Relaxed crystal structures

Sc4Te5Se (C2/m), relaxed in r2SCAN+rVV10:
{"group": "C2/m", "cell": {"a": 17.683, "b": 4.023, "c": 8.208, "beta": 102.94}, "sites": [["Sc", "4i", 0.1662, 0, 0.5882], ["Sc", "4i", 0.4974, 0, 0.2512], ["Te", "2a", 0, 0, 0], ["Te", "4i", 0.335, 0, 0.6698], ["Te", "4i", 0.3349, 0, 0.1662], ["Se", "2c", 0, 0, 0.5]]}

Sc3SiTe2 (C2/m), relaxed in r2SCAN+rVV10:
{"group": "C2/m", "cell": {"a": 6.997, "b": 12.121, "c": 7.087, "beta": 109.2}, "sites": [["Sc", "4i", 0.2845, 0, 0.7818], ["Sc", "8j", 0.2465, 0.3217, 0.7764], ["Si", "4g", 0, 0.332, 0], ["Te", "2a", 0, 0, 0], ["Te", "2d", 0, 0.5, 0.5], ["Te", "4h", 0, 0.1599, 0.5]]}

Sc3As2Se (Immm), relaxed in r2SCAN+rVV10:
{"group": "Immm", "cell": {"a": 3.856, "b": 5.447, "c": 11.57}, "sites": [["Sc", "2a", 0, 0, 0], ["Sc", "4i", 0, 0, 0.3265], ["As", "4j", 0.5, 0, 0.1649], ["Se", "2d", 0.5, 0, 0.5]]}

Sc3As2Se (Immm), relaxed in PBEsol:
{"group": "Immm", "cell": {"a": 3.825, "b": 5.402, "c": 11.47}, "sites": [["Sc", "2a", 0, 0, 0], ["Sc", "4i", 0, 0, 0.3276], ["As", "4j", 0.5, 0, 0.1652], ["Se", "2d", 0.5, 0, 0.5]]}

Sc6Se5 (C2/m), relaxed in r2SCAN+rVV10:
{"group": "C2/m", "cell": {"a": 6.568, "b": 11.369, "c": 6.577, "beta": 109.61}, "sites": [["Sc", "4i", 0.2519, 0, 0.7528], ["Sc", "8j", 0.2459, 0.3343, 0.7445], ["Se", "2a", 0, 0, 0], ["Se", "4g", 0, 0.3302, 0], ["Se", "4h", 0, 0.1651, 0.5]]}

Sc3GeSe2 (C2/m), relaxed in r2SCAN+rVV10:
{"group": "C2/m", "cell": {"a": 6.694, "b": 11.581, "c": 6.719, "beta": 109.37}, "sites": [["Sc", "4i", 0.2633, 0, 0.7618], ["Sc", "8j", 0.2489, 0.3288, 0.7613], ["Ge", "4g", 0, 0.3329, 0], ["Se", "2a", 0, 0, 0], ["Se", "2d", 0, 0.5, 0.5], ["Se", "4h", 0, 0.1642, 0.5]]}

Sc3SiTe2 (P-3m1), relaxed in r2SCAN+rVV10:
{"group": "P-3m1", "cell": {"a": 4.032, "c": 10.11}, "sites": [["Si", "1a", 0, 0, 0], ["Sc", "2d", "1/3", "2/3", 0.1363], ["Te", "2d", "1/3", "2/3", 0.6731], ["Sc", "1b", 0, 0, 0.5]]}
